Relaxed structures: Fm-3m Li2S(110) on Pm-3m PbTiO3(100)

2 cells of Li2S(110) on 3 of PbTiO3(100), with [1-10] along [010]; the film is strained by +4.1% and −1.8% in the plane and −0.4% along its normal. The learned potential PET-MAD placed the film on the substrate, for up to three pairs of terminations. DFT then relaxed up to 6 Å on each side of the interface, with the rest of the substrate held and the rest of the film rigid, and the same atoms of each slab alone.

The interface (36 Li, 45 O, 15 Pb, 18 S and 15 Ti atoms), relaxed in r2SCAN+rVV10:
129
Lattice="3.9296 0 0 0 11.7887 0 0 0 50.4" pbc="T T F"
Pb 0.438 0.048 7.377
O 1.829 1.958 7.362
Pb 0.438 3.977 7.377
O 1.829 5.888 7.362
Pb 0.438 7.907 7.377
O 1.829 9.817 7.362
Ti 2.093 1.986 9.236
O 1.842 3.921 9.245
Ti 2.093 5.916 9.236
O 1.842 7.851 9.245
Ti 2.093 9.846 9.236
O 1.842 11.78 9.245
O 3.89 1.934 9.284
O 3.89 5.864 9.284
O 3.89 9.793 9.284
Pb 0.21 0.032 11.291
O 1.879 1.951 11.259
Pb 0.21 3.962 11.291
O 1.879 5.88 11.259
Pb 0.21 7.891 11.291
O 1.879 9.81 11.259
O 1.965 0 13.22
O 0 1.965 13.22
Ti 1.965 1.965 13.22
O 1.965 3.93 13.22
O 0 5.894 13.22
Ti 1.965 5.894 13.22
O 1.965 7.859 13.22
O 0 9.824 13.22
Ti 1.965 9.824 13.22
Pb 0 0 15.184
O 1.965 1.965 15.184
Pb 0 3.93 15.184
O 1.965 5.894 15.184
Pb 0 7.859 15.184
O 1.965 9.824 15.184
O 1.965 0 17.149
O 0 1.965 17.149
Ti 1.965 1.965 17.149
O 1.965 3.93 17.149
O 0 5.894 17.149
Ti 1.965 5.894 17.149
O 1.965 7.859 17.149
O 0 9.824 17.149
Ti 1.965 9.824 17.149
Pb 0 0 19.114
O 1.965 1.965 19.114
Pb 0 3.93 19.114
O 1.965 5.894 19.114
Pb 0 7.859 19.114
O 1.965 9.824 19.114
O 2.01 3.949 21.024
O 2.016 7.883 21.041
Ti 1.902 9.752 21.027
O 2.025 0.036 21.113
O 0.039 1.973 21.095
Ti 1.902 1.968 21.092
Ti 1.916 5.799 21.085
O 0.031 5.948 21.079
O 0.027 9.872 21.051
Pb 3.798 11.787 22.912
Pb 3.812 7.616 22.992
O 1.992 9.807 23.015
O 2.039 2.088 23.079
O 2.022 5.956 23.062
Pb 3.841 3.799 23.367
O 2.037 11.777 24.701
Ti 1.898 9.772 24.825
O 2.078 7.98 24.95
Ti 1.926 1.749 25.065
O 0.053 2.041 25.125
Ti 1.926 5.824 25.093
O 0.045 5.987 25.051
O 2.025 4.002 25.152
O 0.082 9.877 25.393
Li 3.866 7.892 26.187
Li 0.018 11.131 27.009
Li 0.016 2.323 27.209
Li 0.002 5.253 27.303
S 1.986 1.014 27.41
S 1.975 6.525 27.415
Li 1.969 8.295 29.078
S 0.006 9.775 29.124
S 0.009 3.791 29.239
Li 1.974 11.183 29.248
Li 1.974 2.389 29.333
Li 1.974 5.204 29.355
Li 0.007 8.29 31.142
S 1.973 0.879 31.239
Li 0.008 2.335 31.247
Li 0.008 5.342 31.237
S 1.972 6.797 31.201
Li 0.008 11.184 31.19
Li 1.973 2.363 33.206
S 0.008 3.837 33.206
Li 1.973 5.31 33.206
Li 1.973 8.258 33.206
S 0.008 9.731 33.206
Li 1.973 11.205 33.206
S 1.973 0.89 35.199
Li 0.008 2.363 35.199
Li 0.008 5.31 35.199
S 1.973 6.784 35.199
Li 0.008 8.258 35.199
Li 0.008 11.205 35.199
Li 1.973 2.363 37.192
S 0.008 3.837 37.192
Li 1.973 5.31 37.192
Li 1.973 8.258 37.192
S 0.008 9.731 37.192
Li 1.973 11.205 37.192
S 1.974 0.89 39.149
S 1.974 6.784 39.149
Li 0.009 2.365 39.173
Li 0.009 5.309 39.174
Li 0.009 8.259 39.173
Li 0.009 11.204 39.174
Li 1.974 2.343 41.15
Li 1.974 8.237 41.15
S 0.009 3.837 41.213
Li 1.971 5.33 41.15
S 0.009 9.731 41.213
Li 1.971 11.225 41.15
S 1.976 0.889 43.095
Li 0.009 2.197 43.058
Li 0.01 5.475 43.059
S 1.976 6.783 43.095
Li 0.009 8.091 43.058
Li 0.01 11.37 43.059

The strained slab of Fm-3m Li2S(110) alone (36 Li and 18 S atoms), relaxed in r2SCAN+rVV10:
54
Lattice="3.9296 0 0 0 11.7887 0 0 0 28.8" pbc="T T F"
S 1.979 0.89 6.507
Li 0.012 2.198 6.548
Li 0.01 5.475 6.539
S 1.978 6.783 6.506
Li 0.012 8.093 6.544
Li 0.012 11.37 6.543
Li 1.978 2.35 8.448
S 0.011 3.838 8.386
Li 1.974 5.331 8.447
Li 1.977 8.24 8.448
S 0.011 9.732 8.387
Li 1.974 11.223 8.448
S 1.975 0.891 10.449
Li 0.009 2.366 10.427
Li 0.011 5.307 10.424
S 1.975 6.784 10.449
Li 0.009 8.262 10.425
Li 0.011 11.203 10.425
Li 1.974 2.364 12.405
S 0.009 3.837 12.405
Li 1.974 5.311 12.405
Li 1.974 8.258 12.405
S 0.009 9.732 12.405
Li 1.974 11.205 12.405
S 1.974 0.89 14.398
Li 0.009 2.364 14.398
Li 0.009 5.311 14.398
S 1.974 6.785 14.398
Li 0.009 8.258 14.398
Li 0.009 11.205 14.398
Li 1.974 2.364 16.391
S 0.009 3.837 16.391
Li 1.974 5.311 16.391
Li 1.974 8.258 16.391
S 0.009 9.732 16.391
Li 1.974 11.205 16.391
S 1.975 0.89 18.349
S 1.975 6.785 18.349
Li 0.01 2.366 18.373
Li 0.01 5.31 18.374
Li 0.01 8.26 18.373
Li 0.01 11.204 18.374
Li 1.975 2.343 20.349
Li 1.972 5.331 20.35
Li 1.975 8.238 20.349
Li 1.972 11.225 20.35
S 0.01 3.837 20.412
S 0.01 9.732 20.412
S 1.977 0.889 22.294
Li 0.01 2.197 22.257
Li 0.011 5.476 22.259
S 1.977 6.784 22.294
Li 0.01 8.092 22.257
Li 0.011 11.37 22.259

The interface (36 Li, 45 O, 15 Pb, 18 S and 15 Ti atoms), relaxed in r2SCAN+rVV10:
129
Lattice="3.9296 0 0 0 11.7887 0 0 0 50.4" pbc="T T F"
O 2.028 0.051 7.244
O 0.057 2.022 7.24
O 2.028 3.98 7.244
O 0.057 5.951 7.24
O 2.028 7.91 7.244
O 0.057 9.881 7.24
Ti 1.885 1.895 7.384
Ti 1.885 5.824 7.384
Ti 1.885 9.754 7.384
Pb 3.807 3.828 9.076
Pb 3.807 7.758 9.076
Pb 3.807 11.688 9.076
O 2.018 2.011 9.209
O 2.018 5.941 9.209
O 2.018 9.871 9.209
O 2.021 0.035 11.209
Ti 1.895 1.903 11.229
O 0.043 2.012 11.207
O 2.021 3.965 11.209
Ti 1.895 5.833 11.229
O 0.043 5.941 11.207
O 2.021 7.894 11.209
Ti 1.895 9.762 11.229
O 0.043 9.871 11.207
Pb 0 0 13.15
O 1.965 1.965 13.15
Pb 0 3.93 13.15
O 1.965 5.894 13.15
Pb 0 7.859 13.15
O 1.965 9.824 13.15
O 1.965 0 15.114
O 0 1.965 15.114
Ti 1.965 1.965 15.114
O 1.965 3.93 15.114
O 0 5.894 15.114
Ti 1.965 5.894 15.114
O 1.965 7.859 15.114
O 0 9.824 15.114
Ti 1.965 9.824 15.114
Pb 0 0 17.079
O 1.965 1.965 17.079
Pb 0 3.93 17.079
O 1.965 5.894 17.079
Pb 0 7.859 17.079
O 1.965 9.824 17.079
O 1.965 0 19.044
O 0 1.965 19.044
Ti 1.965 1.965 19.044
O 1.965 3.93 19.044
O 0 5.894 19.044
Ti 1.965 5.894 19.044
O 1.965 7.859 19.044
O 0 9.824 19.044
Ti 1.965 9.824 19.044
Pb 3.843 3.841 20.927
O 1.991 2.079 21.013
O 2.008 5.922 21.012
Pb 3.826 7.781 21.011
O 2.001 9.863 20.989
Pb 3.881 11.558 20.983
O 1.989 0.053 22.887
Ti 1.922 1.87 22.944
O 0.024 9.859 22.921
O 0.018 2.105 23.004
O 2.039 3.966 23.043
Ti 1.911 5.809 23.006
O 0.028 5.939 23.011
O 2.013 7.888 22.979
Ti 1.929 9.716 23.088
Pb 3.788 3.597 24.778
Pb 3.884 11.646 24.776
O 1.999 2.054 24.946
O 2.001 6.004 24.929
Pb 3.881 7.517 24.922
O 1.989 10.022 24.968
Li 1.933 5.381 26.757
Li 1.94 1.732 26.93
Li 1.947 10.615 27.098
S 3.909 0.319 27.481
S 3.906 6.522 27.581
Li 1.94 7.71 27.836
S 1.942 3.401 29.114
Li 3.906 1.954 29.237
Li 3.906 4.821 29.239
S 1.943 9.353 29.407
Li 3.908 10.798 29.41
Li 3.907 7.932 29.546
Li 1.942 1.982 31.246
Li 1.942 4.856 31.247
S 3.907 0.508 31.337
S 3.907 6.343 31.346
Li 1.942 7.804 31.392
Li 1.942 10.845 31.363
Li 3.907 1.953 33.317
S 1.942 3.427 33.317
Li 3.907 4.9 33.317
Li 3.907 7.848 33.317
S 1.942 9.321 33.317
Li 3.907 10.795 33.317
S 3.907 0.48 35.31
Li 1.942 1.953 35.31
Li 1.942 4.9 35.31
S 3.907 6.374 35.31
Li 1.942 7.848 35.31
Li 1.942 10.795 35.31
Li 3.907 1.953 37.303
S 1.942 3.427 37.303
Li 3.907 4.9 37.303
Li 3.907 7.848 37.303
S 1.942 9.321 37.303
Li 3.907 10.795 37.303
S 3.908 0.48 39.261
Li 1.943 1.955 39.284
Li 1.943 4.899 39.286
S 3.908 6.374 39.261
Li 1.943 7.849 39.284
Li 1.943 10.794 39.286
Li 3.908 1.933 41.261
S 1.943 3.427 41.324
Li 3.905 4.92 41.261
Li 3.908 7.827 41.261
S 1.943 9.321 41.324
Li 3.905 10.815 41.261
S 3.91 0.478 43.206
Li 1.943 1.787 43.169
Li 1.944 5.066 43.17
S 3.91 6.373 43.206
Li 1.943 7.681 43.169
Li 1.944 10.96 43.17
